Relaxed structures from a DFT study of a Ge dangling bond (backed by three Ge) near the interface of nitrided GeO2 on Ge(001)

They can include metastable forms and reference structures, such as a clean host or a free molecule. Learned potentials proposed many of the starting structures, and made any amorphous part.

A reaction's end (Ge125H5N8O56, net moment 1 μB), relaxed in HSE06:
194
Lattice="11.3532 0 0 0 11.3532 0 0.4159 -0.037 28.0251" pbc="T T T"
O 5.467 0.098 0.151
O 5.674 5.459 0.225
O 0.139 6.264 0.241
Ge 6.956 6.55 0.818
Ge 4.538 10.06 0.774
Ge 1.229 0.931 0.865
Ge 10.701 10.511 0.867
Ge 4.489 4.395 1.024
Ge 9.565 3.552 1.058
Ge 1.524 7.09 1.067
Ge 7.712 1.911 1.188
Ge 5.891 8.447 2.075
Ge 8.808 0.004 2.235
Ge 0.185 2.716 2.204
Ge 8.645 5.516 2.251
Ge 0.187 8.684 2.305
Ge 2.981 11.26 2.257
Ge 5.829 2.838 2.384
Ge 2.964 5.661 2.403
Ge 7.335 9.854 3.541
Ge 10.086 7.082 3.562
Ge 4.4 1.345 3.671
Ge 1.552 4.155 3.677
Ge 4.454 7.143 3.669
Ge 10.167 1.372 3.761
Ge 7.238 4.253 3.814
Ge 1.649 9.911 3.809
Ge 0.142 5.644 5.028
Ge 8.693 8.466 5.048
Ge 5.888 11.268 5.011
Ge 2.987 2.767 5.104
Ge 8.701 2.801 5.136
Ge 5.834 5.718 5.141
Ge 3.065 8.482 5.163
Ge 0.209 11.329 5.177
Ge 7.273 1.346 6.485
Ge 4.406 4.234 6.494
Ge 10.107 4.253 6.519
Ge 1.595 7.021 6.486
Ge 7.273 7.114 6.537
Ge 4.486 9.916 6.531
Ge 10.112 9.881 6.508
Ge 1.596 1.397 6.585
Ge 5.845 2.795 7.876
Ge 3.001 5.63 7.943
Ge 8.694 5.676 7.919
Ge 0.189 8.457 7.899
Ge 3.041 11.316 7.936
Ge 8.696 11.313 7.926
Ge 0.165 2.838 7.958
Ge 5.864 8.504 7.977
Ge 4.439 1.395 9.329
Ge 7.253 4.243 9.287
Ge 10.124 7.076 9.34
Ge 1.62 9.864 9.328
Ge 10.091 1.405 9.371
Ge 1.592 4.228 9.381
Ge 4.421 7.063 9.375
Ge 7.292 9.922 9.369
Ge 5.857 -0.005 10.744
Ge 8.643 2.874 10.748
Ge 0.193 11.285 10.72
Ge 3.022 2.788 10.758
Ge 5.862 5.627 10.759
Ge 0.183 5.676 10.764
Ge 3.012 8.48 10.821
Ge 8.708 8.488 10.754
Ge 1.62 1.322 12.144
Ge 7.195 1.472 12.155
Ge 4.441 4.198 12.174
Ge 10.065 4.316 12.161
Ge 1.577 7.048 12.245
Ge 7.294 7.068 12.166
Ge 4.487 9.924 12.194
Ge 10.135 9.885 12.168
Ge 8.677 0.049 13.426
Ge 11.473 2.776 13.405
Ge 3.042 5.582 13.592
Ge 5.91 8.481 13.599
Ge 3.084 11.329 13.629
Ge 5.77 2.799 13.697
Ge 8.697 5.751 13.677
Ge 11.477 8.449 13.673
Ge 1.518 4.089 14.844
Ge 10.049 1.442 14.857
Ge 7.349 10.027 14.901
Ge 7.283 4.237 14.991
Ge 4.475 7.037 14.98
Ge 1.646 9.88 14.967
Ge 4.371 1.373 15.241
Ge 9.988 7.204 15.281
Ge 11.565 0.068 16.145
Ge 0.34 5.695 16.219
Ge 8.728 2.857 16.336
Ge 2.765 8.13 16.314
Ge 6.027 5.787 16.399
Ge 2.505 2.545 16.506
O 1.687 6.769 16.526
Ge 9.045 9.262 16.502
Ge 5.968 11.278 16.484
O 7.235 7.007 16.916
N 1.225 1.306 17.175
H 9.661 3.697 17.203
N 10.462 10.288 17.164
O 4.965 10.185 17.463
O 11.537 4.772 17.749
Ge 7.224 1.597 17.764
O 5.351 5.247 17.941
O 5.691 2.479 18.025
N 2.935 3.611 18.007
O 3.175 8.243 18.018
N 8.077 9.387 18.108
Ge 7.315 7.781 18.5
Ge 4.676 3.774 18.583
Ge 4.533 9.035 18.705
Ge 1.539 0.639 18.826
Ge 1.532 4.462 18.839
Ge 11.088 9.621 18.772
O 1.361 10.249 18.791
O 11.191 7.887 18.898
O 5.725 7.866 19.162
O 3.187 0.948 19.279
N 8.171 1.138 19.314
O 8.342 6.85 19.513
Ge 8.417 10.632 19.474
O 1.851 5.996 19.602
O 8.526 4.035 19.832
O 10.024 10.218 20.033
O 0.422 0.961 20.115
O 0.905 3.599 20.208
Ge 0.465 6.883 20.192
O 4.123 9.717 20.242
O 4.805 3.783 20.328
Ge 3.892 0.021 20.584
Ge 8.432 2.452 20.626
Ge 8.841 5.597 20.578
O 7.21 10.123 20.608
O 5.373 0.882 20.835
O 10.545 5.86 20.834
Ge 11.61 2.327 21.165
Ge 5.372 2.533 21.415
O 1.1 7.864 21.472
O 9.911 2.374 21.576
O 7.081 2.682 21.76
O 2.877 0.102 21.983
O 7.976 5.699 22.1
Ge 7.287 10 22.34
O 8.196 8.511 22.545
O 1.216 2.262 22.637
O 4.18 2.581 22.715
H 5.902 10.033 22.938
Ge 2.776 1.539 22.969
O 5.71 7.332 22.995
O 8.306 11.29 22.982
Ge 7.439 7.047 23.065
Ge 1.488 7.469 23.115
O 1.594 5.702 23.332
O 3.057 8.127 23.517
O 11.56 8.33 23.954
Ge 4.468 7.355 24.211
O 2.938 0.931 24.584
O 4.153 5.678 24.601
Ge 8.565 0.061 24.705
O 7.77 6.877 24.746
Ge 2.487 5.193 24.781
O 9.37 1.563 25.092
H 7.194 4.109 25.204
Ge 11.059 9.421 25.214
O 9.39 9.935 25.176
O 2.573 3.534 25.315
O 0.461 11.001 25.256
O 6.941 0.01 25.412
N 8.124 4.215 25.581
O 10.359 5.925 25.726
O 4.897 8.204 25.683
Ge 2.056 0.056 25.809
Ge 8.617 5.906 25.895
O 1.785 6.354 25.875
O 5.026 1.971 26.148
O 2.66 9.816 26.134
Ge 8.89 2.757 26.303
Ge 3.429 2.598 26.579
Ge 11.609 6.719 26.616
O 11.29 8.457 26.668
Ge 6.337 0.969 26.754
Ge 3.889 8.878 26.959
N 2.283 1.259 27.154
O 10.205 3.387 27.29
N 7.745 1.878 27.405
O 8.317 6.794 27.378
H 8.191 9.266 27.421
O 3.721 3.719 27.884
O 3.101 7.614 27.886
H 7.99 9.797 27.905

A reaction's end (Ge125H5N8O56, net moment 1 μB), relaxed in HSE06:
194
Lattice="11.3532 0 0 0 11.3532 0 0.4159 -0.037 28.0251" pbc="T T T"
O 5.41 0.13 0.163
O 5.664 5.467 0.227
O 0.14 6.233 0.227
H 7.877 10.202 0.591
Ge 6.952 6.558 0.812
Ge 4.541 10.056 0.788
Ge 1.262 0.973 0.891
Ge 4.483 4.388 1.013
Ge 1.52 7.075 1.035
Ge 10.778 10.627 0.998
Ge 9.556 3.544 1.073
Ge 7.692 1.919 1.195
Ge 8.481 11.049 1.761
Ge 5.889 8.447 2.104
Ge 0.187 2.736 2.214
Ge 8.633 5.52 2.253
Ge 0.212 8.688 2.285
Ge 2.991 11.262 2.274
Ge 5.821 2.848 2.401
Ge 2.952 5.656 2.391
Ge 10.081 7.101 3.546
Ge 7.314 9.863 3.581
Ge 4.396 1.354 3.687
Ge 1.541 4.174 3.689
Ge 4.431 7.138 3.661
Ge 10.165 1.402 3.769
Ge 7.222 4.272 3.823
Ge 1.647 9.908 3.813
Ge 0.132 5.666 5.027
Ge 5.881 11.283 5.033
Ge 2.975 2.777 5.109
Ge 8.68 2.811 5.138
Ge 5.815 5.731 5.145
Ge 8.694 8.477 5.054
Ge 3.058 8.484 5.166
Ge 0.193 11.325 5.17
Ge 7.266 1.357 6.501
Ge 4.397 4.241 6.502
Ge 10.102 4.266 6.516
Ge 1.587 7.031 6.494
Ge 7.263 7.125 6.535
Ge 4.478 9.918 6.535
Ge 10.107 9.886 6.519
Ge 1.583 1.403 6.582
Ge 5.837 2.806 7.886
Ge 2.992 5.636 7.949
Ge 8.683 5.686 7.919
Ge 0.185 8.464 7.91
Ge 3.032 11.32 7.937
Ge 8.69 11.319 7.934
Ge 0.154 2.843 7.956
Ge 5.857 8.511 7.982
Ge 4.431 1.4 9.332
Ge 7.247 4.253 9.292
Ge 10.116 7.081 9.343
Ge 1.616 9.871 9.335
Ge 10.085 1.411 9.376
Ge 1.583 4.231 9.383
Ge 4.415 7.068 9.379
Ge 7.285 9.928 9.375
Ge 5.849 0.001 10.748
Ge 0.188 11.291 10.725
Ge 3.014 2.792 10.76
Ge 8.636 2.881 10.752
Ge 5.856 5.634 10.764
Ge 0.174 5.68 10.766
Ge 3.007 8.485 10.825
Ge 8.702 8.494 10.76
Ge 1.616 1.326 12.149
Ge 7.189 1.477 12.159
Ge 4.436 4.201 12.175
Ge 10.059 4.32 12.166
Ge 1.57 7.051 12.247
Ge 7.288 7.073 12.171
Ge 4.483 9.928 12.198
Ge 10.131 9.89 12.172
Ge 8.672 0.053 13.429
Ge 11.468 2.781 13.407
Ge 3.036 5.586 13.592
Ge 5.906 8.485 13.604
Ge 3.08 11.331 13.633
Ge 5.764 2.802 13.701
Ge 8.691 5.755 13.681
Ge 11.472 8.452 13.677
Ge 1.517 4.091 14.845
Ge 10.046 1.446 14.858
Ge 7.346 10.03 14.905
Ge 7.278 4.24 14.995
Ge 4.47 7.038 14.981
Ge 1.644 9.881 14.972
Ge 4.37 1.372 15.243
Ge 9.983 7.207 15.285
Ge 11.562 0.071 16.145
Ge 0.338 5.696 16.219
Ge 8.724 2.859 16.338
Ge 2.764 8.131 16.319
Ge 6.02 5.789 16.402
Ge 2.505 2.542 16.504
O 1.68 6.775 16.526
Ge 9.041 9.265 16.506
Ge 5.966 11.277 16.49
O 7.222 7.017 16.914
N 1.224 1.307 17.175
H 9.656 3.7 17.205
N 10.459 10.293 17.164
O 4.967 10.177 17.463
O 11.533 4.765 17.744
Ge 7.225 1.597 17.768
O 5.345 5.249 17.944
O 5.694 2.483 18.025
N 2.935 3.603 18.007
O 3.182 8.233 18.022
N 8.077 9.39 18.114
Ge 7.317 7.781 18.502
Ge 4.674 3.773 18.586
Ge 4.537 9.031 18.711
Ge 1.545 0.637 18.824
Ge 1.528 4.45 18.834
Ge 11.092 9.621 18.767
O 1.365 10.247 18.781
O 11.197 7.886 18.884
O 5.733 7.869 19.178
O 3.194 0.942 19.272
N 8.178 1.14 19.314
O 8.355 6.84 19.494
Ge 8.423 10.635 19.48
O 1.858 5.986 19.583
O 8.545 4.036 19.837
O 10.031 10.215 20.033
O 0.433 0.954 20.118
O 0.893 3.597 20.205
Ge 0.48 6.883 20.175
O 4.124 9.716 20.245
O 4.803 3.781 20.331
Ge 3.896 0.021 20.584
Ge 8.439 2.453 20.628
Ge 8.855 5.602 20.577
O 7.223 10.139 20.623
O 5.377 0.882 20.833
O 10.557 5.878 20.838
Ge 11.615 2.32 21.168
Ge 5.375 2.531 21.417
O 1.154 7.861 21.436
O 9.915 2.36 21.58
O 7.085 2.683 21.758
O 2.879 0.103 21.981
O 7.981 5.707 22.092
Ge 7.297 10.008 22.356
O 8.204 8.517 22.546
O 1.224 2.264 22.638
O 4.186 2.575 22.719
H 5.909 10.041 22.947
Ge 2.78 1.534 22.976
O 5.716 7.343 22.991
O 8.312 11.291 23.02
Ge 7.445 7.053 23.063
Ge 1.507 7.455 23.084
O 1.628 5.687 23.295
O 3.058 8.124 23.535
O 11.543 8.293 23.886
Ge 4.479 7.354 24.213
O 2.941 0.91 24.585
O 4.178 5.67 24.586
Ge 8.581 0.031 24.746
Ge 2.516 5.162 24.741
O 7.775 6.884 24.743
O 9.379 1.532 25.152
H 7.156 4.106 25.245
Ge 11.075 9.369 25.173
O 9.408 9.9 25.195
O 0.488 10.947 25.177
O 2.602 3.501 25.267
O 6.968 -0.034 25.477
N 8.114 4.212 25.549
O 10.351 5.863 25.714
O 4.906 8.204 25.684
Ge 2.045 0.037 25.804
Ge 8.609 5.899 25.889
O 1.796 6.266 25.87
O 5.015 1.94 26.107
O 2.663 9.813 26.17
Ge 8.866 2.765 26.311
Ge 3.428 2.574 26.555
Ge 11.617 6.647 26.585
O 11.339 8.378 26.595
Ge 6.325 0.971 26.764
Ge 3.9 8.866 26.968
N 2.256 1.258 27.146
O 10.182 3.383 27.306
N 7.681 1.954 27.417
O 8.316 6.788 27.373
H 10.828 10.299 27.579
O 3.733 3.691 27.866
O 3.111 7.579 27.86
